Relaxed structures: I4/m Ta4N5(100) on Fm-3m Au(110)

3 cells of Ta4N5(100) on 7 of Au(110), with [001] along [001]; the film is strained by −0.9% and −3.5% in the plane and +2.1% along its normal. The learned potential PET-MAD placed the film on the substrate, for up to three pairs of terminations. DFT then relaxed up to 6 Å on each side of the interface, with the rest of the substrate held and the rest of the film rigid, and the same atoms of each slab alone.

The interface (56 Au, 60 N and 48 Ta atoms), relaxed in r2SCAN+rVV10:
164
Lattice="0 4.1116 0 -20.3515 0 0 0 0 38.4" pbc="T T F"
Au -18.892 2.052 6.505
Au -15.984 2.052 6.505
Au -13.077 2.052 6.505
Au -10.17 2.052 6.505
Au -7.262 2.052 6.505
Au -4.355 2.052 6.505
Au -1.448 2.052 6.505
Au -20.347 4.108 7.764
Au -17.44 4.108 7.764
Au -14.532 4.108 7.764
Au -11.625 4.108 7.764
Au -8.717 4.108 7.764
Au -5.81 4.108 7.764
Au -2.903 4.108 7.764
Au -18.894 2.054 9.348
Au -15.986 2.054 9.348
Au -13.079 2.054 9.348
Au -10.172 2.054 9.348
Au -7.264 2.054 9.348
Au -4.357 2.054 9.348
Au -1.45 2.054 9.348
Au -17.443 0.001 10.762
Au -14.535 0.001 10.762
Au -11.628 0.001 10.762
Au -8.72 0.001 10.762
Au -5.813 0.001 10.762
Au -2.906 0.001 10.762
Au 0.002 0.001 10.762
Au -7.269 2.055 12.116
Au -10.248 2.034 12.243
Au -15.959 2.046 12.253
Au -13.154 2.039 12.288
Au -4.311 2.045 12.28
Au -1.332 2.057 12.269
Au -18.928 2.053 12.356
Au -17.415 4.106 13.538
Au -2.763 4.108 13.529
Au -11.742 4.085 13.644
Au -8.876 4.067 13.63
Au -5.748 4.07 13.665
Au -14.578 4.047 13.889
Au -20.181 4.087 14.065
Au -7.367 1.99 14.801
Au -1.443 2.011 15.202
Au -16.022 1.962 15.262
Au -13.149 1.978 15.338
Au -10.156 1.995 15.273
Au -4.662 2.001 15.259
Au -17.651 3.986 16.199
Au -3.207 4.055 16.18
Au -11.579 4.045 16.441
Au -8.395 4.023 16.491
Au -19.323 1.927 16.724
Au -14.389 3.994 17.034
Au -0.703 3.987 17.272
Au -6.717 1.937 17.424
N -16.604 1.89 18.674
N -9.893 1.892 18.664
Ta -16.566 3.943 18.702
Ta -9.865 3.945 18.713
N -3.062 1.899 18.762
Ta -3.084 3.951 18.819
N -11.887 3.94 19.281
N -5.033 3.954 19.346
Ta -18.599 1.89 19.435
N -18.558 3.946 19.415
Ta -11.805 1.888 19.548
Ta -5.032 1.895 19.523
Ta -7.141 3.947 19.567
Ta -13.918 3.946 19.786
Ta -0.162 3.947 19.986
N -0.31 1.893 20.135
N -13.884 1.89 20.15
N -7.118 1.892 20.244
Ta -15.979 1.889 20.719
Ta -9.185 1.888 20.703
Ta -2.466 1.894 20.845
N -15.869 3.945 20.828
N -8.998 3.944 20.763
N -2.246 3.949 20.804
N -17.912 1.89 21.417
N -11.153 1.887 21.435
N -4.39 1.893 21.484
N -20.055 3.946 22.12
N -13.252 3.945 22.091
N -6.467 3.946 22.099
Ta -19.796 1.891 22.193
Ta -13.087 1.889 22.224
Ta -6.328 1.89 22.224
N -15.2 1.888 22.805
N -8.429 1.887 22.826
N -1.578 1.889 22.872
Ta -15.232 3.944 22.998
Ta -8.446 3.944 22.989
Ta -1.684 3.946 22.988
Ta -17.304 1.887 23.384
Ta -10.521 1.887 23.379
Ta -3.691 1.888 23.427
N -17.288 3.942 23.675
N -10.512 3.942 23.671
N -3.733 3.943 23.676
Ta -19.441 3.949 24.21
Ta -12.657 3.949 24.21
Ta -5.873 3.949 24.21
N -19.253 1.893 24.345
N -12.469 1.893 24.345
N -5.685 1.893 24.345
N -14.555 3.94 24.969
N -7.771 3.94 24.969
N -0.987 3.94 24.969
N -16.644 1.88 25.595
N -9.86 1.88 25.595
N -3.077 1.88 25.595
Ta -16.457 3.932 25.727
Ta -9.673 3.932 25.727
Ta -2.889 3.932 25.727
N -18.6 3.948 26.259
N -11.816 3.948 26.259
N -5.032 3.948 26.259
Ta -18.639 1.887 26.508
Ta -11.855 1.887 26.508
Ta -5.071 1.887 26.508
N -13.943 1.886 27.047
N -7.16 1.886 27.047
N -0.376 1.886 27.047
Ta -13.875 3.942 26.97
Ta -7.092 3.942 26.97
Ta -0.308 3.942 26.97
Ta -16.008 1.882 27.687
Ta -9.225 1.882 27.687
Ta -2.441 1.882 27.687
N -15.867 3.94 27.814
N -9.083 3.94 27.814
N -2.299 3.94 27.814
N -17.947 1.879 28.471
N -11.164 1.879 28.471
N -4.38 1.879 28.471
Ta -19.935 1.881 29.155
Ta -13.151 1.881 29.155
Ta -6.367 1.881 29.155
N -20.087 3.938 29.204
N -13.303 3.938 29.204
N -6.519 3.938 29.204
N -15.253 1.886 29.768
N -8.469 1.886 29.768
N -1.685 1.886 29.768
Ta -17.314 1.883 30.307
Ta -10.531 1.883 30.307
Ta -3.747 1.883 30.307
Ta -15.279 3.942 30.325
Ta -8.495 3.942 30.325
Ta -1.711 3.942 30.325
N -17.252 3.939 30.871
N -10.469 3.939 30.871
N -3.685 3.939 30.871
Ta -19.329 3.938 31.116
Ta -12.546 3.938 31.116
Ta -5.762 3.938 31.116
N -19.182 1.883 31.246
N -12.398 1.883 31.246
N -5.614 1.883 31.246
N -14.345 3.944 31.901
N -7.561 3.944 31.901
N -0.777 3.944 31.901

The strained slab of I4/m Ta4N5(100) alone (60 N and 48 Ta atoms), relaxed in r2SCAN+rVV10:
108
Lattice="0 4.1116 0 -20.3515 0 0 0 0 26.88" pbc="T T F"
N -16.738 2.023 6.756
N -9.954 2.023 6.756
N -3.17 2.023 6.756
Ta -16.71 4.079 7.059
Ta -9.927 4.079 7.059
Ta -3.143 4.079 7.059
N -18.846 4.079 7.226
N -12.062 4.079 7.226
N -5.278 4.079 7.226
Ta -18.671 2.023 7.748
Ta -11.887 2.023 7.748
Ta -5.104 2.023 7.748
Ta -13.944 4.079 8.183
Ta -7.16 4.079 8.183
Ta -0.376 4.079 8.183
N -13.974 2.023 8.337
N -7.19 2.023 8.337
N -0.406 2.023 8.337
Ta -16.061 2.023 8.866
Ta -9.277 2.023 8.866
Ta -2.493 2.023 8.866
N -16.064 4.079 9.028
N -9.28 4.079 9.027
N -2.497 4.079 9.028
N -18.06 2.023 9.635
N -11.277 2.023 9.635
N -4.493 2.023 9.635
N -20.248 4.079 10.275
N -13.464 4.079 10.275
N -6.681 4.079 10.275
Ta -19.959 2.023 10.414
Ta -13.175 2.023 10.414
Ta -6.391 2.023 10.414
N -15.347 2.023 10.949
N -8.563 2.023 10.948
N -1.78 2.023 10.949
Ta -15.402 4.079 11.211
Ta -8.618 4.079 11.211
Ta -1.835 4.079 11.211
Ta -17.458 2.022 11.587
Ta -10.674 2.022 11.587
Ta -3.89 2.022 11.587
N -17.447 4.077 11.883
N -10.663 4.077 11.883
N -3.88 4.077 11.883
Ta -19.602 4.085 12.401
Ta -12.818 4.085 12.401
Ta -6.034 4.085 12.401
N -19.414 2.029 12.537
N -12.63 2.029 12.537
N -5.846 2.029 12.537
N -14.715 4.076 13.161
N -7.932 4.076 13.161
N -1.148 4.076 13.161
N -16.805 2.016 13.787
N -10.021 2.016 13.787
N -3.237 2.016 13.787
Ta -16.618 4.068 13.919
Ta -9.834 4.068 13.919
Ta -3.05 4.068 13.919
N -18.761 4.084 14.45
N -11.977 4.084 14.45
N -5.193 4.084 14.45
Ta -18.8 2.023 14.699
Ta -12.016 2.023 14.699
Ta -5.232 2.023 14.699
N -14.104 2.022 15.239
N -7.32 2.022 15.239
N -0.536 2.022 15.239
Ta -14.036 4.078 15.161
Ta -7.252 4.078 15.161
Ta -0.469 4.078 15.161
Ta -16.169 2.018 15.879
Ta -9.385 2.018 15.879
Ta -2.602 2.018 15.879
N -16.027 4.076 16.006
N -9.243 4.076 16.006
N -2.46 4.076 16.006
N -18.108 2.015 16.663
N -11.324 2.015 16.663
N -4.541 2.015 16.663
Ta -20.095 2.017 17.346
Ta -13.312 2.017 17.346
Ta -6.528 2.017 17.346
N -20.247 4.074 17.396
N -13.463 4.074 17.396
N -6.68 4.074 17.396
N -15.414 2.023 17.96
N -8.63 2.023 17.96
N -1.846 2.023 17.96
Ta -17.475 2.019 18.498
Ta -10.691 2.019 18.498
Ta -3.908 2.019 18.498
Ta -15.44 4.079 18.517
Ta -8.656 4.079 18.517
Ta -1.872 4.079 18.517
N -17.413 4.075 19.062
N -10.629 4.075 19.062
N -3.846 4.075 19.062
Ta -19.49 4.074 19.308
Ta -12.706 4.074 19.308
Ta -5.923 4.074 19.308
N -19.343 2.019 19.438
N -12.559 2.019 19.438
N -5.775 2.019 19.438
N -14.505 4.081 20.093
N -7.722 4.081 20.093
N -0.938 4.081 20.093

The interface (56 Au, 60 N and 48 Ta atoms), relaxed in r2SCAN+rVV10:
164
Lattice="0 4.1116 0 -20.3515 0 0 0 0 38.4" pbc="T T F"
Au -18.892 2.052 6.535
Au -15.984 2.052 6.535
Au -13.077 2.052 6.535
Au -10.17 2.052 6.535
Au -7.262 2.052 6.535
Au -4.355 2.052 6.535
Au -1.448 2.052 6.535
Au -20.347 4.108 7.794
Au -17.44 4.108 7.794
Au -14.532 4.108 7.794
Au -11.625 4.108 7.794
Au -8.717 4.108 7.794
Au -5.81 4.108 7.794
Au -2.903 4.108 7.794
Au -18.894 2.054 9.378
Au -15.986 2.054 9.378
Au -13.079 2.054 9.378
Au -10.172 2.054 9.378
Au -7.264 2.054 9.378
Au -4.357 2.054 9.378
Au -1.45 2.054 9.378
Au -17.443 0.001 10.792
Au -14.535 0.001 10.792
Au -11.628 0.001 10.792
Au -8.72 0.001 10.792
Au -5.813 0.001 10.792
Au -2.906 0.001 10.792
Au 0.002 0.001 10.792
Au -13.111 2.056 12.239
Au -18.9 2.056 12.288
Au -16.027 2.055 12.288
Au -10.15 2.055 12.256
Au -7.211 2.055 12.259
Au -4.325 2.055 12.284
Au -1.427 2.056 12.287
Au -11.614 4.109 13.628
Au -20.323 4.111 13.749
Au -14.532 4.109 13.704
Au -8.664 4.11 13.66
Au -5.779 4.108 13.747
Au -2.894 4.109 13.702
Au -17.453 4.107 13.754
Au -10.134 2.052 15.126
Au -15.876 2.049 15.221
Au -1.476 2.049 15.238
Au -12.945 2.051 15.153
Au -7.288 2.05 15.209
Au -18.755 2.048 15.32
Au -4.441 2.048 15.264
Au -20.259 4.105 16.502
Au -14.294 4.108 16.488
Au -11.492 4.109 16.523
Au -8.8 4.105 16.518
Au -3.024 4.103 16.53
Au -5.918 4.107 16.644
Au -17.207 4.103 16.676
N -13.777 4.078 18.606
N -0.089 4.078 18.643
N -6.805 4.077 18.709
Ta -15.771 4.08 18.893
Ta -2.055 4.081 18.874
Ta -8.734 4.077 19.154
N -8.893 2.022 19.283
N -15.677 2.022 19.372
N -2.045 2.022 19.377
N -17.626 4.076 19.898
N -10.825 4.077 19.851
N -3.969 4.077 19.854
Ta -17.565 2.021 20.246
Ta -10.783 2.021 20.198
Ta -3.942 2.021 20.22
Ta -12.919 4.077 20.233
Ta -19.674 4.077 20.324
Ta -6.004 4.077 20.378
N -19.644 2.021 20.791
N -12.86 2.021 20.756
N -6.035 2.022 20.798
N -14.797 4.076 21.348
N -8.012 4.077 21.333
Ta -14.919 2.02 21.423
Ta -8.159 2.021 21.372
N -1.223 4.076 21.373
Ta -1.351 2.02 21.452
N -16.906 2.02 22.091
N -10.127 2.021 22.065
N -3.331 2.021 22.087
N -18.986 4.078 22.727
N -12.207 4.078 22.714
N -5.408 4.078 22.715
Ta -12.092 2.022 22.826
Ta -5.285 2.022 22.842
Ta -18.872 2.022 22.851
N -14.134 2.02 23.521
N -7.361 2.02 23.466
N -0.565 2.02 23.543
Ta -14.215 4.076 23.549
Ta -7.407 4.076 23.577
Ta -0.647 4.076 23.565
Ta -16.212 2.017 24.026
Ta -9.438 2.017 24.004
Ta -2.644 2.017 24.033
N -16.254 4.07 24.287
N -9.47 4.07 24.287
N -2.686 4.07 24.287
Ta -18.395 4.084 24.814
Ta -11.611 4.084 24.814
Ta -4.827 4.084 24.814
N -18.207 2.028 24.95
N -11.423 2.028 24.95
N -4.639 2.028 24.95
N -20.293 4.076 25.573
N -13.509 4.076 25.573
N -6.725 4.076 25.573
N -15.598 2.015 26.2
N -8.815 2.015 26.2
N -2.031 2.015 26.2
Ta -15.411 4.067 26.331
Ta -8.627 4.067 26.331
Ta -1.844 4.067 26.331
N -17.558 4.077 26.848
N -10.775 4.077 26.848
N -3.991 4.077 26.848
Ta -17.617 2.019 27.106
Ta -10.833 2.019 27.106
Ta -4.049 2.019 27.106
Ta -19.601 4.075 27.534
Ta -12.817 4.075 27.534
Ta -6.033 4.075 27.534
N -19.705 2.02 27.747
N -12.921 2.02 27.747
N -6.137 2.02 27.747
Ta -15.043 2.017 28.339
Ta -8.259 2.017 28.339
Ta -1.475 2.017 28.339
N -14.841 4.073 28.408
N -8.057 4.073 28.408
N -1.274 4.073 28.408
N -16.998 2.015 29.072
N -10.214 2.015 29.072
N -3.43 2.015 29.072
N -18.982 4.073 29.72
N -12.199 4.073 29.72
N -5.415 4.073 29.72
Ta -18.96 2.017 29.823
Ta -12.177 2.017 29.823
Ta -5.393 2.017 29.823
Ta -14.381 4.071 30.426
Ta -7.597 4.071 30.426
Ta -0.814 4.071 30.426
N -14.253 2.015 30.537
N -7.469 2.015 30.537
N -0.685 2.015 30.537
Ta -16.35 2.016 30.94
Ta -9.566 2.016 30.94
Ta -2.782 2.016 30.94
N -16.242 4.072 31.398
N -9.458 4.072 31.398
N -2.674 4.072 31.398
Ta -18.29 4.076 31.659
Ta -11.506 4.076 31.659
Ta -4.722 4.076 31.659
N -18.276 2.02 31.939
N -11.492 2.02 31.939
N -4.709 2.02 31.939

The strained slab of I4/m Ta4N5(100) alone (60 N and 48 Ta atoms), relaxed in r2SCAN+rVV10:
108
Lattice="0 4.1116 0 -20.3515 0 0 0 0 26.88" pbc="T T F"
N -13.596 4.045 6.851
N -6.812 4.045 6.85
N -0.028 4.045 6.851
N -15.596 1.989 7.368
N -8.813 1.989 7.368
N -2.029 1.989 7.368
Ta -15.412 4.045 7.517
Ta -8.628 4.045 7.517
Ta -1.845 4.045 7.518
N -17.499 4.045 7.931
N -10.715 4.045 7.931
N -3.931 4.045 7.93
Ta -17.434 1.989 8.37
Ta -10.65 1.989 8.37
Ta -3.866 1.989 8.37
Ta -19.488 4.045 8.453
Ta -12.704 4.045 8.452
Ta -5.92 4.045 8.452
N -19.519 1.989 8.95
N -12.735 1.989 8.95
N -5.951 1.989 8.95
Ta -14.85 1.989 9.481
Ta -8.067 1.989 9.482
Ta -1.283 1.989 9.482
N -14.695 4.045 9.489
N -7.911 4.045 9.489
N -1.127 4.045 9.489
N -16.801 1.989 10.235
N -10.017 1.989 10.235
N -3.234 1.989 10.235
N -18.89 4.046 10.857
N -12.106 4.046 10.857
N -5.322 4.046 10.857
Ta -18.766 1.99 10.988
Ta -11.983 1.99 10.989
Ta -5.199 1.99 10.989
N -14.076 1.988 11.543
N -7.292 1.988 11.544
N -0.508 1.988 11.544
Ta -14.064 4.044 11.79
Ta -7.281 4.044 11.79
Ta -0.497 4.044 11.79
Ta -16.131 1.985 12.181
Ta -9.347 1.985 12.18
Ta -2.563 1.985 12.181
N -16.158 4.038 12.446
N -9.374 4.038 12.446
N -2.59 4.038 12.446
Ta -18.299 4.052 12.973
Ta -11.515 4.052 12.973
Ta -4.731 4.052 12.973
N -18.111 1.996 13.108
N -11.327 1.996 13.108
N -4.543 1.996 13.108
N -20.197 4.044 13.732
N -13.413 4.044 13.732
N -6.629 4.044 13.732
N -15.502 1.984 14.358
N -8.719 1.984 14.358
N -1.935 1.984 14.358
Ta -15.315 4.035 14.49
Ta -8.531 4.035 14.49
Ta -1.748 4.035 14.49
N -17.462 4.045 15.007
N -10.678 4.045 15.007
N -3.895 4.045 15.007
Ta -17.521 1.987 15.265
Ta -10.737 1.987 15.265
Ta -3.953 1.987 15.265
Ta -19.505 4.043 15.693
Ta -12.721 4.043 15.693
Ta -5.937 4.043 15.693
N -19.609 1.988 15.906
N -12.825 1.988 15.906
N -6.041 1.988 15.906
Ta -14.947 1.985 16.498
Ta -8.163 1.985 16.498
Ta -1.379 1.985 16.498
N -14.745 4.041 16.567
N -7.962 4.041 16.567
N -1.178 4.041 16.567
N -16.902 1.983 17.23
N -10.118 1.983 17.23
N -3.335 1.983 17.23
N -18.886 4.041 17.878
N -12.103 4.041 17.878
N -5.319 4.041 17.878
Ta -18.865 1.985 17.982
Ta -12.081 1.985 17.982
Ta -5.297 1.985 17.982
Ta -14.285 4.039 18.585
Ta -7.501 4.039 18.585
Ta -0.718 4.039 18.585
N -14.157 1.984 18.696
N -7.373 1.984 18.696
N -0.59 1.984 18.696
Ta -16.254 1.984 19.099
Ta -9.47 1.984 19.099
Ta -2.686 1.984 19.099
N -16.146 4.04 19.557
N -9.362 4.04 19.557
N -2.578 4.04 19.557
Ta -18.194 4.044 19.817
Ta -11.41 4.044 19.817
Ta -4.626 4.044 19.817
N -18.18 1.988 20.098
N -11.396 1.988 20.098
N -4.612 1.988 20.098
